Relaxed point defects in NaLi3Cs8As4Ge12 (R3)

Each is one defect in a periodic cell, named by the atoms that it adds and removes. Nearby atoms may have rearranged, and its site needn't be the most stable one. Unless it was free, the lattice is the bulk crystal's, which may come from another functional.

One Cs vacancy (As8Cs15Ge24Li6Na2, charge -1), relaxed in r2SCAN:
55
Lattice="-6.8556 11.8743 0 6.8556 11.8743 0 -6.8556 3.9581 -11.2031" pbc="T T T"
Cs -6.88 19.769 -10.13
Cs -10.367 13.826 -9.858
Cs -3.452 13.879 -9.858
Cs -6.846 7.848 -9.843
As 0.017 15.839 -9.834
Ge -3.378 9.925 -9.566
Ge -6.89 15.861 -9.557
Ge -3.418 21.721 -9.553
Cs -6.856 11.873 -8.401
Cs -10.22 17.847 -8.362
Cs -3.475 17.835 -8.39
Cs -6.856 23.687 -8.387
Li -3.461 9.845 -6.96
Li -6.75 15.825 -6.958
Na -0.002 15.829 -7.035
Li -3.398 21.871 -6.961
Ge -1.229 8.641 -6.319
Ge -6.796 18.355 -6.31
Ge -5.556 20.559 -6.34
As -5.658 8.787 -6.071
Ge -3.436 12.302 -6.062
As -4.786 14.401 -6.057
Ge -2.291 14.543 -6.093
Ge 2.272 14.489 -6.111
Ge -8.927 14.653 -6.096
Ge 0.02 18.462 -6.101
Ge -1.313 20.583 -6.094
As -3.217 24.293 -6.083
As 0.052 7.947 -4.28
Cs -6.876 11.849 -4.255
Cs -3.787 5.76 -4.096
Cs 0 12.125 -4.104
Cs -3.248 17.64 -4.124
Ge -3.482 13.773 -4.002
Ge 3.537 13.855 -4.026
Ge -0.05 19.874 -4.017
Cs -3.391 9.833 -2.885
Cs -6.849 15.88 -2.881
Cs -3.468 21.764 -2.879
Na 0.004 7.914 -1.548
Li 3.351 13.844 -1.378
Li -3.352 13.947 -1.367
Li 0.064 19.722 -1.378
Ge -5.564 12.614 -0.685
Ge 5.611 12.607 -0.679
Ge 0.016 22.295 -0.672
Ge 2.196 6.613 -0.431
Ge -2.216 6.659 -0.439
Ge 0.036 10.456 -0.411
Ge -1.29 12.588 -0.44
As 1.219 12.654 -0.415
Ge 3.452 16.31 -0.415
As -3.326 16.393 -0.414
As 2.144 18.439 -0.392
Ge -2.139 18.606 -0.446

One Na vacancy (As8Cs16Ge24Li6Na, charge -1), relaxed in r2SCAN:
55
Lattice="-6.8556 11.8743 0 6.8556 11.8743 0 -6.8556 3.9581 -11.2031" pbc="T T T"
Cs -6.884 19.769 -9.868
Cs -6.856 7.868 -9.803
Cs -10.368 13.808 -9.814
Cs -3.466 13.88 -9.828
As -0.012 15.827 -9.672
Ge -3.347 9.913 -9.585
Ge -6.907 15.893 -9.578
Ge -3.461 21.694 -9.572
Cs -3.545 5.875 -8.381
Cs -6.861 11.876 -8.355
Cs -0.008 11.982 -8.388
Cs -3.339 17.746 -8.386
Li -3.488 9.901 -6.937
Li -6.799 15.785 -6.938
Li -3.375 21.842 -6.93
Ge -1.256 8.648 -6.283
Ge -6.848 18.341 -6.275
Ge -5.579 20.535 -6.295
Ge 2.105 14.527 -6.157
Ge -2.129 14.68 -6.17
Ge -3.335 12.416 -6.106
As -4.674 14.515 -6.059
Ge -9.047 14.661 -6.107
Ge 0.076 18.304 -6.146
Ge -1.286 20.462 -6.095
As -5.642 8.705 -6.049
As -3.331 24.306 -6.04
Cs -6.872 11.862 -4.256
Cs -3.466 5.966 -4.242
As 0.01 7.93 -4.24
Cs 0.015 11.833 -4.237
Cs -3.502 17.777 -4.247
Ge -3.335 13.869 -4.042
Ge 3.409 13.923 -4.031
Ge -0.032 19.741 -4.024
Cs -0.005 15.835 -2.895
Cs -3.479 9.939 -2.824
Cs -6.872 15.765 -2.821
Cs -3.378 21.785 -2.824
Na 0.006 7.926 -1.492
Li 3.404 13.814 -1.385
Li -3.435 13.908 -1.387
Li 0.069 19.795 -1.385
Ge 5.604 12.599 -0.553
Ge 0.004 22.304 -0.551
Ge -2.246 6.644 -0.453
Ge 2.236 6.596 -0.466
Ge 0.029 10.51 -0.456
Ge -5.589 12.61 -0.538
Ge -1.305 12.638 -0.46
Ge 3.415 16.296 -0.452
Ge -2.099 18.574 -0.471
As 1.209 12.71 -0.433
As -3.301 16.364 -0.427
As 2.112 18.431 -0.42

One Ge vacancy (As8Cs16Ge23Li6Na2, charge +2), relaxed in r2SCAN:
55
Lattice="-6.8556 11.8743 0 6.8556 11.8743 0 -6.8556 3.9581 -11.2031" pbc="T T T"
Cs -10.342 13.799 -10.021
As -0.113 15.915 -9.861
Cs -6.892 7.879 -9.842
Cs -3.484 13.909 -9.828
Cs -6.841 19.753 -9.848
Ge -3.358 9.926 -9.594
Ge -6.942 15.878 -9.603
Ge -3.469 21.714 -9.591
Cs -6.811 11.832 -8.471
Cs -10.244 18.014 -8.526
Cs -6.961 23.622 -8.512
Cs -3.459 17.824 -8.406
Na 0.083 15.787 -7.089
Li -3.476 9.882 -6.963
Li -6.717 15.885 -7.027
Li -3.438 21.801 -6.988
Ge -1.265 8.671 -6.254
Ge -6.884 18.356 -6.266
Ge -5.599 20.538 -6.279
As -5.642 8.725 -6.067
Ge -3.459 12.347 -6.069
Ge -1.297 20.55 -6.065
Ge -8.92 14.494 -6.026
As -4.724 14.499 -6.035
Ge -2.199 14.52 -6.025
Ge 0.071 18.387 -6.03
As -3.299 24.312 -5.999
Cs -3.535 17.781 -4.251
As 0.014 7.925 -4.228
Cs -6.67 11.73 -4.198
Cs -3.375 6.116 -4.113
Cs -0.119 11.722 -4.134
Ge -3.471 13.786 -3.973
Ge 3.535 13.801 -4.022
Ge -0.051 19.852 -3.985
Cs -3.444 9.901 -2.824
Cs -3.444 21.683 -2.763
Cs -6.772 15.871 -2.741
Cs -0.142 15.911 -2.635
Na 0.012 7.923 -1.484
Li -3.429 13.934 -1.356
Li 0.075 19.772 -1.352
Li 3.327 13.835 -1.276
Ge 5.617 12.578 -0.828
Ge -5.577 12.617 -0.654
Ge 0.018 22.29 -0.633
Ge -2.237 6.643 -0.453
Ge 2.235 6.596 -0.474
Ge 0 10.504 -0.472
Ge -1.331 12.641 -0.477
Ge 3.419 16.306 -0.463
Ge -2.111 18.589 -0.482
As 1.176 12.698 -0.445
As -3.292 16.372 -0.426
As 2.114 18.432 -0.443

One Ge vacancy (As8Cs16Ge23Li6Na2, charge -2), relaxed in r2SCAN:
55
Lattice="-6.8556 11.8743 0 6.8556 11.8743 0 -6.8556 3.9581 -11.2031" pbc="T T T"
Cs -10.367 13.814 -9.863
Cs -6.839 19.742 -9.85
Cs -6.852 7.869 -9.794
Cs -3.443 13.848 -9.811
Ge -3.365 9.924 -9.601
As 0.056 15.775 -9.573
Ge -6.906 15.898 -9.573
Ge -3.472 21.638 -9.554
Cs -10.235 17.893 -8.486
Cs -6.865 23.672 -8.467
Cs -7.005 11.978 -8.364
Cs -3.352 17.719 -8.402
Li -3.467 9.909 -6.952
Li -6.947 15.687 -6.885
Li -3.364 22.009 -6.867
Na 1.345 15.121 -6.474
Ge -1.211 8.632 -6.305
Ge -9.32 14.809 -6.252
Ge -6.828 18.304 -6.255
Ge -5.524 20.488 -6.297
As -3.788 24.482 -6.267
As -4.548 14.619 -6.153
Ge -1.287 20.412 -6.154
Ge -3.361 12.425 -6.113
Ge -1.979 14.585 -6.116
Ge 0.129 18.286 -6.074
As -5.634 8.711 -6.04
Cs -7.25 12.006 -4.463
Cs -3.433 5.987 -4.226
As 0.024 7.935 -4.248
Cs -0.031 11.808 -4.234
Ge 3.132 14.073 -4.17
Cs -3.504 17.781 -4.229
Ge -3.36 13.884 -4.062
Ge -0.06 19.81 -4.016
Cs -3.634 10.024 -2.856
Cs 3.394 10.069 -2.878
Cs -7.013 15.671 -2.915
Cs -0.038 15.854 -2.68
Li 3.405 13.812 -1.588
Na -0.022 7.916 -1.498
Li -3.468 13.881 -1.398
Li 0.059 19.816 -1.368
Ge 2.214 6.558 -0.491
Ge -5.634 12.614 -0.494
Ge -1.298 12.625 -0.468
As 1.215 12.709 -0.45
Ge 3.409 16.271 -0.466
Ge -2.124 18.585 -0.493
Ge -0.04 22.315 -0.502
Ge -2.243 6.615 -0.419
Ge 0.048 10.503 -0.442
Ge 5.552 12.612 -0.443
As -3.275 16.35 -0.422
As 2.119 18.42 -0.41

One Ge vacancy (As8Cs16Ge23Li6Na2, charge +1, atomic moments summing to 0.4 μB), relaxed in r2SCAN:
55
Lattice="-6.8556 11.8743 0 6.8556 11.8743 0 -6.8556 3.9581 -11.2031" pbc="T T T"
Cs -10.346 13.786 -10.016
Cs -6.865 7.849 -9.826
Cs -3.459 13.894 -9.814
Cs -6.828 19.743 -9.833
As -0.04 15.824 -9.74
Ge -3.351 9.903 -9.597
Ge -6.921 15.878 -9.594
Ge -3.47 21.694 -9.557
Cs -6.776 11.831 -8.49
Cs -10.221 17.977 -8.507
Cs -6.976 23.62 -8.533
Cs -3.375 17.78 -8.382
Li -3.466 9.868 -6.95
Li -6.776 15.837 -6.991
Na 0.585 15.458 -6.872
Li -3.46 22.062 -6.923
Ge -1.215 8.665 -6.261
Ge -6.828 18.349 -6.256
Ge -5.538 20.537 -6.261
As -4.096 24.875 -6.329
As -5.619 8.67 -6.059
Ge -3.418 12.36 -6.082
As -4.635 14.543 -6.083
Ge -2.113 14.53 -6.071
Ge -9.079 14.592 -6.072
Ge 0.017 18.34 -6.132
Ge -1.285 20.54 -6.112
As 0.038 7.924 -4.221
Cs -0.123 11.724 -4.151
Cs -6.736 11.77 -4.212
Cs -3.497 17.757 -4.243
Cs -3.41 6.172 -4.124
Ge 3.435 13.897 -4.126
Ge -3.414 13.81 -4.008
Ge -0.051 19.769 -4.027
Cs -3.459 9.945 -2.803
Cs -6.841 15.822 -2.783
Cs 3.417 9.788 -2.733
Cs -0.104 15.883 -2.639
Na -0.006 7.903 -1.478
Li 3.345 13.822 -1.355
Li -3.444 13.904 -1.372
Li 0.078 19.768 -1.389
Ge -5.589 12.594 -0.58
Ge 5.6 12.585 -0.636
Ge -0.002 22.282 -0.591
Ge 2.241 6.58 -0.48
Ge 0.004 10.496 -0.463
Ge -1.314 12.636 -0.468
Ge -2.097 18.558 -0.476
Ge -2.227 6.607 -0.428
As 1.195 12.686 -0.444
Ge 3.405 16.285 -0.439
As -3.299 16.351 -0.435
As 2.127 18.431 -0.423

One Ge vacancy (As8Cs16Ge23Li6Na2, charge -1, atomic moments summing to 0.3 μB), relaxed in r2SCAN:
55
Lattice="-6.8556 11.8743 0 6.8556 11.8743 0 -6.8556 3.9581 -11.2031" pbc="T T T"
Cs -10.36 13.791 -9.909
Cs -6.856 7.857 -9.795
Cs -3.448 13.854 -9.818
Cs -6.852 19.75 -9.846
Ge -3.376 9.925 -9.605
As 0.041 15.788 -9.628
Ge -6.913 15.901 -9.579
Ge -3.473 21.65 -9.545
Cs -10.227 17.919 -8.474
Cs -6.895 23.65 -8.487
Cs -6.966 11.927 -8.41
Cs -3.369 17.74 -8.4
Li -3.467 9.897 -6.955
Li -6.92 15.732 -6.911
Li -3.372 22.026 -6.866
Na 1.246 15.157 -6.512
Ge -1.205 8.645 -6.294
Ge -6.827 18.318 -6.265
Ge -5.521 20.497 -6.295
As -3.879 24.532 -6.304
Ge -9.302 14.794 -6.18
Ge -1.282 20.416 -6.153
Ge -3.381 12.409 -6.106
As -4.542 14.62 -6.149
Ge -1.999 14.558 -6.097
Ge 0.116 18.277 -6.094
As -5.626 8.686 -6.044
Cs -7.135 11.95 -4.404
Cs -3.412 6.072 -4.176
As 0.038 7.927 -4.246
Cs -0.056 11.769 -4.216
Ge 3.201 14.08 -4.183
Cs -3.496 17.775 -4.239
Ge -3.385 13.862 -4.049
Ge -0.055 19.777 -4.023
Cs -3.599 10.016 -2.85
Cs 3.382 9.972 -2.857
Cs -0.091 3.881 -2.848
Cs -0.042 15.873 -2.664
Na -0.039 7.927 -1.498
Li 3.374 13.826 -1.531
Li -3.457 13.896 -1.393
Li 0.06 19.796 -1.376
Ge 2.206 6.577 -0.493
Ge -5.616 12.611 -0.535
Ge -1.302 12.629 -0.473
Ge 5.571 12.602 -0.472
Ge -2.13 18.583 -0.492
Ge -0.02 22.305 -0.538
Ge -2.234 6.595 -0.416
Ge 0.036 10.505 -0.445
As 1.211 12.705 -0.445
Ge 3.396 16.267 -0.444
As -3.304 16.361 -0.435
As 2.124 18.425 -0.407

One As vacancy (As7Cs16Ge24Li6Na2, charge +1), relaxed in r2SCAN:
55
Lattice="-6.8556 11.8743 0 6.8556 11.8743 0 -6.8556 3.9581 -11.2031" pbc="T T T"
Cs -10.368 13.86 -9.982
Cs -6.851 19.791 -9.858
Cs -6.868 7.868 -9.844
Cs -3.448 13.918 -9.809
As -0.03 15.861 -9.8
Ge -3.354 9.914 -9.595
Ge -6.905 15.926 -9.57
Ge -3.438 21.761 -9.636
Cs -0.093 11.829 -8.474
Cs -6.76 11.859 -8.487
Cs -10.259 17.889 -8.472
Cs -3.437 17.783 -8.425
Li -3.431 21.597 -7.072
Li -3.499 9.895 -6.965
Na 0.194 15.725 -7.011
Li -6.787 15.828 -6.949
Ge -1.297 8.659 -6.27
Ge -6.877 18.363 -6.255
Ge -5.638 20.582 -6.254
Ge 2.396 13.981 -6.18
As -5.645 8.721 -6.05
Ge -3.437 12.366 -6.071
Ge -2.214 14.57 -6.076
Ge -0.051 18.426 -6.091
As -4.716 14.512 -6.048
Ge -8.989 14.613 -6.035
Ge -1.291 20.634 -6.015
Cs -3.467 6.166 -4.171
As -0.027 7.946 -4.222
Cs -6.772 11.861 -4.211
Cs -3.533 17.767 -4.24
Cs -0.126 11.8 -4.136
Ge -3.446 13.815 -3.994
Ge 3.513 13.884 -4.04
Ge -0.04 19.824 -3.98
Cs -0.021 3.96 -2.819
Cs -3.474 9.959 -2.808
Cs 3.426 9.825 -2.711
Cs -0.063 15.856 -2.729
Na 0.026 7.954 -1.48
Li 3.379 13.833 -1.364
Li -3.425 13.926 -1.363
Li 0.058 19.798 -1.354
Ge 5.593 12.622 -0.663
Ge -5.595 12.633 -0.635
Ge -0.007 22.316 -0.631
Ge 2.235 6.589 -0.477
Ge -2.253 6.68 -0.522
Ge -1.305 12.646 -0.456
Ge 3.429 16.329 -0.504
As 2.101 18.445 -0.461
Ge -2.105 18.58 -0.475
Ge 0.045 10.527 -0.428
As 1.204 12.735 -0.428
As -3.295 16.367 -0.435

One As vacancy (As7Cs16Ge24Li6Na2, charge -1, atomic moments summing to 0.7 μB), relaxed in r2SCAN:
55
Lattice="-6.8556 11.8743 0 6.8556 11.8743 0 -6.8556 3.9581 -11.2031" pbc="T T T"
Cs -10.37 13.821 -9.935
Cs -6.867 7.896 -9.817
Cs -3.469 13.895 -9.823
Cs -6.849 19.788 -9.835
As 0.026 15.822 -9.656
Ge -3.382 9.95 -9.606
Ge -6.913 15.935 -9.57
Ge -3.484 21.722 -9.547
Cs -10.215 17.941 -8.48
Cs -6.92 23.687 -8.487
Cs -6.977 11.979 -8.395
Cs -3.386 17.785 -8.391
Li -3.495 9.921 -6.958
Li -6.967 15.808 -6.894
Li -3.484 22.086 -6.919
Na 1.04 15.319 -6.619
Ge -1.238 8.678 -6.29
Ge -6.822 18.373 -6.26
Ge -5.555 20.567 -6.276
Ge -3.915 24.659 -6.28
Ge -9.303 14.82 -6.211
As -5.665 8.73 -6.063
Ge -3.425 12.437 -6.112
As -4.591 14.647 -6.132
Ge -2.048 14.583 -6.096
Ge 0.044 18.343 -6.115
Ge -1.33 20.508 -6.149
Cs -7.041 11.985 -4.335
Cs -3.444 6.09 -4.194
As 0.004 7.973 -4.237
Cs -0.09 11.799 -4.205
Cs -3.527 17.802 -4.22
Ge 3.179 14.074 -4.144
Ge -3.413 13.88 -4.045
Ge -0.09 19.827 -4.035
Cs -0.205 3.934 -2.896
Cs 3.362 10.038 -2.857
Cs -3.572 9.999 -2.846
Cs -0.041 15.879 -2.664
Na -0.039 7.951 -1.49
Li 3.355 13.898 -1.53
Li -3.468 13.925 -1.395
Li 0.047 19.822 -1.389
Ge -5.63 12.641 -0.56
Ge -0.042 22.338 -0.561
Ge 2.2 6.596 -0.496
Ge 5.554 12.642 -0.493
Ge -1.307 12.674 -0.458
Ge -2.137 18.61 -0.494
Ge -2.254 6.634 -0.43
Ge 0.014 10.54 -0.439
As 1.206 12.732 -0.445
Ge 3.386 16.302 -0.412
As -3.304 16.384 -0.434
As 2.105 18.455 -0.419

One As vacancy (As7Cs16Ge24Li6Na2, charge -3), relaxed in r2SCAN:
55
Lattice="-6.8556 11.8743 0 6.8556 11.8743 0 -6.8556 3.9581 -11.2031" pbc="T T T"
Cs -6.885 7.896 -9.806
Cs -10.418 13.844 -9.829
Cs -3.463 13.886 -9.816
Cs -6.841 19.789 -9.841
Ge -3.392 9.944 -9.618
As 0.042 15.791 -9.577
Ge -6.918 15.94 -9.563
Ge -3.484 21.723 -9.541
Cs -10.24 17.874 -8.476
Cs -6.899 23.726 -8.474
Cs -3.368 17.761 -8.41
Cs -7.091 12.064 -8.293
Li -3.512 9.953 -6.96
Li -6.997 15.775 -6.859
Li -3.422 22.056 -6.872
Na 1.313 15.174 -6.473
Ge -1.25 8.684 -6.319
Ge -6.848 18.369 -6.26
Ge -5.56 20.565 -6.294
Ge -3.872 24.569 -6.252
Ge -9.268 14.823 -6.206
Ge -1.347 20.423 -6.167
As -5.684 8.727 -6.071
Ge -3.38 12.476 -6.136
Ge -1.996 14.637 -6.143
As -4.606 14.652 -6.141
Ge 0.097 18.287 -6.097
Cs -7.185 12.027 -4.424
As -0.02 8.001 -4.253
Cs -0.044 11.848 -4.272
Cs -3.458 6.016 -4.244
Cs -3.546 17.819 -4.239
Ge -3.365 13.928 -4.08
Ge 3.195 14.095 -4.114
Ge -0.094 19.817 -4.041
Cs -0.235 3.825 -2.954
Cs -3.64 10.046 -2.852
Cs 3.387 10.223 -2.927
Cs -0.018 15.855 -2.698
Li 3.384 13.921 -1.582
Na -0.007 7.949 -1.495
Li -3.491 13.892 -1.413
Li 0.014 19.864 -1.386
Ge 2.18 6.504 -0.521
Ge -1.319 12.642 -0.463
Ge -5.672 12.661 -0.5
Ge 5.511 12.669 -0.477
As 1.195 12.754 -0.457
Ge -2.167 18.616 -0.519
Ge -0.087 22.366 -0.526
Ge -2.273 6.692 -0.421
Ge 0.054 10.534 -0.425
As -3.239 16.338 -0.413
Ge 3.393 16.34 -0.446
As 2.085 18.478 -0.4

One As vacancy (As7Cs16Ge24Li6Na2, charge -2, atomic moments summing to 0.3 μB), relaxed in r2SCAN:
55
Lattice="-6.8556 11.8743 0 6.8556 11.8743 0 -6.8556 3.9581 -11.2031" pbc="T T T"
Cs -10.382 13.849 -9.89
Cs -6.883 7.903 -9.81
Cs -3.47 13.888 -9.825
Cs -6.855 19.785 -9.843
Ge -3.399 9.96 -9.609
As 0.036 15.809 -9.598
Ge -6.925 15.941 -9.573
Ge -3.496 21.725 -9.556
Cs -10.24 17.916 -8.487
Cs -6.89 23.715 -8.471
Cs -3.391 17.769 -8.412
Cs -7.026 12.029 -8.349
Li -3.505 9.946 -6.962
Li -6.977 15.773 -6.881
Li -3.457 22.026 -6.913
Na 1.287 15.254 -6.461
Ge -1.257 8.674 -6.308
Ge -9.313 14.836 -6.276
Ge -6.847 18.365 -6.262
Ge -5.573 20.56 -6.292
As -4.577 14.658 -6.158
Ge -1.328 20.458 -6.158
Ge -3.734 24.554 -6.199
As -5.668 8.735 -6.059
Ge -3.388 12.463 -6.129
Ge -2.002 14.619 -6.134
Ge 0.085 18.317 -6.092
Cs -7.117 12.022 -4.381
Cs -3.453 6.035 -4.221
As -0.016 7.986 -4.249
Cs -0.068 11.827 -4.216
Cs -3.542 17.819 -4.234
Ge -3.375 13.92 -4.076
Ge 3.116 14.074 -4.123
Ge -0.089 19.832 -4.03
Cs -0.258 3.853 -2.951
Cs -3.614 10.022 -2.85
Cs 3.379 10.135 -2.876
Cs -0.043 15.877 -2.671
Li 3.369 13.899 -1.561
Na -0.032 7.95 -1.496
Li -3.492 13.91 -1.412
Li 0.021 19.85 -1.382
Ge 2.181 6.543 -0.513
Ge -5.66 12.65 -0.52
Ge -1.322 12.654 -0.469
As 1.191 12.748 -0.461
Ge 5.524 12.653 -0.464
Ge -2.162 18.623 -0.504
Ge -0.071 22.352 -0.527
Ge -2.273 6.667 -0.432
Ge 0.034 10.538 -0.435
Ge 3.379 16.324 -0.439
As -3.267 16.365 -0.412
As 2.086 18.47 -0.418

One interstitial Cs atom (As8Cs17Ge24Li6Na2, charge +1), loosely relaxed in r2SCAN:
57
Lattice="-6.8556 11.8743 0 6.8556 11.8743 0 -6.8556 3.9581 -11.2031" pbc="T T T"
Ge -8.335 16.653 -11.166
Cs -6.867 19.934 -9.924
Cs -6.835 7.927 -9.824
Cs -3.572 13.888 -9.832
Cs -10.418 13.822 -9.713
As -0.123 15.919 -9.735
Ge -3.328 9.983 -9.636
Ge -3.344 21.715 -9.607
Ge -6.999 15.39 -9.506
Cs -0.089 12.022 -8.617
Cs -3.55 5.956 -8.358
Cs -6.895 11.734 -8.426
Cs -3.389 17.74 -8.446
Li -3.258 9.858 -6.959
Na -0.073 15.895 -6.96
Li -3.406 21.706 -7.003
Li -6.877 15.438 -6.911
Ge -1.152 8.278 -6.468
Ge -5.464 20.05 -6.5
Ge -6.814 17.949 -6.443
As -4.824 14.044 -6.219
As -5.569 8.931 -6.08
Ge 2.078 14.339 -6.05
Ge -1.222 20.555 -6.131
Ge -9.126 14.556 -5.974
Ge -2.441 14.715 -5.976
Ge 0.252 18.535 -5.978
As -3.346 24.17 -5.99
Ge -3.088 12.277 -5.772
Cs 0.324 10.998 -4.937
As 0.104 7.572 -4.414
Cs -3.3 5.981 -4.315
Cs -6.978 11.903 -4.205
Cs -3.452 17.824 -4.211
Ge -3.807 13.926 -3.967
Ge 0.054 20.105 -4.006
Ge 3.317 13.746 -3.927
Cs -0.532 13.609 -3.094
Cs -0.087 3.936 -2.781
Cs -3.541 9.982 -2.681
Cs 0.257 16.895 -2.661
Cs -3.33 21.786 -2.75
Na 0.041 8.045 -1.641
Li 3.176 13.852 -1.272
Li 0.098 20.008 -1.325
Li -3.566 13.997 -1.186
Ge -0.127 10.715 -0.747
Ge -5.721 12.727 -0.572
Ge 5.464 12.712 -0.568
Ge -0.115 22.428 -0.589
Ge -2.154 6.689 -0.494
Ge 2.233 6.68 -0.497
Ge 3.361 16.436 -0.547
As -3.213 16.5 -0.525
Ge -2.111 18.759 -0.495
As 2.21 18.665 -0.34
As 1.054 12.791 -0.037

One interstitial Na atom (As8Cs16Ge24Li6Na3, charge +1), loosely relaxed in r2SCAN:
57
Lattice="-6.8556 11.8743 0 6.8556 11.8743 0 -6.8556 3.9581 -11.2031" pbc="T T T"
As 0.2 15.795 -9.915
Cs -6.82 7.957 -9.78
Cs -10.332 13.633 -9.806
Cs -3.401 14.034 -9.806
Cs -6.866 19.935 -9.814
Ge -6.948 15.734 -9.723
Ge -3.408 21.598 -9.641
Ge -3.268 10.23 -9.432
Cs -10.28 17.871 -8.456
Cs -6.848 11.841 -8.381
Cs -3.47 17.782 -8.429
Cs -6.782 23.732 -8.361
Na 0.04 15.807 -7.136
Li -6.762 15.663 -7.039
Li -3.416 21.687 -7.01
Li -3.398 9.917 -6.824
Ge -6.819 18.2 -6.341
Ge -5.578 20.4 -6.26
Ge -1.248 8.486 -6.246
Ge -8.943 14.432 -6.174
As -5.662 8.771 -6.087
Ge 2.246 14.344 -6.144
Ge -2.193 14.43 -6.113
Ge -1.302 20.411 -6.139
As -3.295 24.115 -6.097
As -4.703 14.319 -5.997
Ge 0.168 18.368 -6.045
Ge -3.348 12.268 -5.518
Cs -3.39 5.552 -4.402
Cs 0.113 11.692 -4.333
Cs -6.884 11.805 -4.309
As 0.037 7.695 -4.236
Cs -3.444 17.922 -4.158
Ge 3.531 13.71 -4.067
Ge -0.046 19.849 -4.022
Ge -3.345 14.256 -3.901
Cs -3.425 8.948 -3.112
Cs -6.847 15.82 -2.871
Cs 0.06 15.858 -2.783
Cs -3.312 21.779 -2.832
Na -3.299 11.916 -2.134
Na 0.001 8.039 -1.44
Li 3.381 13.688 -1.419
Li 0.185 19.844 -1.383
Li -3.411 14.495 -1.23
Ge -6.374 10.585 -0.858
Ge -0.615 10.701 -0.742
Ge 5.685 12.495 -0.72
As 1.124 12.5 -0.632
Ge -5.575 13.006 -0.64
Ge -2.161 6.422 -0.537
Ge 3.399 16.139 -0.474
As 2.187 18.325 -0.501
Ge 2.338 7.044 -0.282
Ge -1.269 13.105 -0.292
As -3.352 16.746 -0.289
Ge -2 18.837 -0.332

One interstitial Li atom (As8Cs16Ge24Li7Na2, charge +1), loosely relaxed in r2SCAN:
57
Lattice="-6.8556 11.8743 0 6.8556 11.8743 0 -6.8556 3.9581 -11.2031" pbc="T T T"
Cs -10.347 13.701 -9.882
As 0.274 15.884 -9.941
Cs -6.821 7.885 -9.838
Cs -3.331 14.075 -9.823
Ge -6.983 15.668 -9.829
Cs -6.878 19.959 -9.8
Ge -3.407 21.631 -9.634
Ge -3.287 10.226 -9.401
Cs -3.441 5.987 -8.402
Cs -6.892 11.802 -8.364
Cs -3.467 17.848 -8.393
Cs -6.741 23.736 -8.403
Na 0.007 15.786 -7.172
Li -6.756 15.663 -7.091
Li -3.438 21.726 -6.994
Li -3.408 9.921 -6.78
Ge -6.824 18.199 -6.328
Ge -1.268 8.48 -6.23
Ge 2.26 14.426 -6.159
Ge -8.932 14.491 -6.179
Ge -5.596 20.404 -6.237
As -5.661 8.713 -6.091
Ge -2.205 14.406 -6.096
Ge 0.058 18.359 -6.079
Ge -1.31 20.467 -6.118
As -3.301 24.181 -6.132
As -4.715 14.212 -5.981
Ge -3.285 12.243 -5.374
Cs -3.459 5.624 -4.366
Cs 0.192 11.681 -4.432
Cs -6.883 11.771 -4.294
As 0.009 7.689 -4.218
Ge 3.531 13.757 -4.084
Cs -3.462 17.965 -4.119
Ge -0.058 19.81 -4.027
Ge -3.374 14.336 -3.885
Cs -3.516 9.156 -2.982
Cs -6.895 15.814 -2.901
Cs 0.034 15.817 -2.813
Cs -3.329 21.804 -2.827
Li -2.923 12.216 -2.258
Na -0.019 8.089 -1.412
Li 3.397 13.72 -1.435
Li 0.134 19.749 -1.388
Li -3.535 14.469 -1.199
Ge -0.694 10.806 -0.928
Ge -5.409 12.655 -0.847
Ge 0.188 22.322 -0.753
As 1.077 12.568 -0.696
Ge 5.771 12.623 -0.735
Ge -2.166 6.428 -0.543
Ge 3.379 16.152 -0.456
As 2.181 18.341 -0.497
Ge -1.319 13.175 -0.282
As -3.473 16.739 -0.254
Ge -2.03 18.771 -0.327
Ge 2.317 7.096 -0.229

One interstitial Ge atom (As8Cs16Ge25Li6Na2, charge +2), relaxed in r2SCAN:
57
Lattice="-6.8556 11.8743 0 6.8556 11.8743 0 -6.8556 3.9581 -11.2031" pbc="T T T"
Cs -6.916 19.939 -10.087
Cs -6.888 7.961 -9.913
Cs -3.391 13.861 -9.783
As 0.012 15.845 -9.837
Ge -3.417 9.923 -9.745
Cs -10.262 13.828 -9.75
Ge -3.497 21.782 -9.62
Ge -6.943 16.253 -9.359
Cs -3.72 5.803 -8.65
Cs -6.79 23.915 -8.611
Cs -3.282 17.827 -8.544
Cs -6.818 11.807 -8.405
Li -3.596 9.731 -7.148
Na 0.082 15.855 -7.069
Li -6.56 15.384 -6.988
Li -3.372 22.034 -7.034
Ge -1.515 7.798 -6.67
Ge -6.488 18.059 -6.361
Ge -5.816 20.524 -6.423
As -5.746 8.765 -6.087
As -4.503 14.304 -6.076
Ge -0.12 18.472 -6.134
Ge -1.406 20.611 -6.072
Ge -3.123 12.085 -5.961
Ge -2.012 14.343 -6.02
Ge -8.826 14.674 -6.039
Ge 2.39 14.719 -5.986
As -3.304 24.402 -5.986
Ge -1.076 9.964 -5.602
As -0.263 7.78 -4.407
Cs -6.811 11.881 -4.295
Cs -3.346 17.622 -4.26
Cs -3.684 5.939 -4.149
Ge -3.325 13.628 -3.968
Ge -0.119 19.874 -4.025
Ge 3.69 13.973 -3.935
Cs 0.317 12.44 -3.746
Cs -6.789 15.793 -2.795
Cs -0.01 16.092 -2.75
Cs -3.295 21.869 -2.76
Cs -3.605 9.906 -2.653
Na -0.035 8.189 -1.524
Li -3.359 13.913 -1.354
Li 0.031 19.831 -1.401
Li 3.39 13.918 -1.321
Ge -5.571 12.631 -0.679
Ge 5.615 12.683 -0.657
Ge -0.029 22.353 -0.694
Ge 2.174 6.671 -0.621
As -3.373 16.428 -0.62
Ge -2.163 18.639 -0.587
Ge -2.221 6.727 -0.479
Ge 3.405 16.405 -0.497
As 2.134 18.562 -0.477
Ge -1.245 12.686 -0.342
As 1.277 12.815 -0.209
Ge 0.144 10.602 -0.048
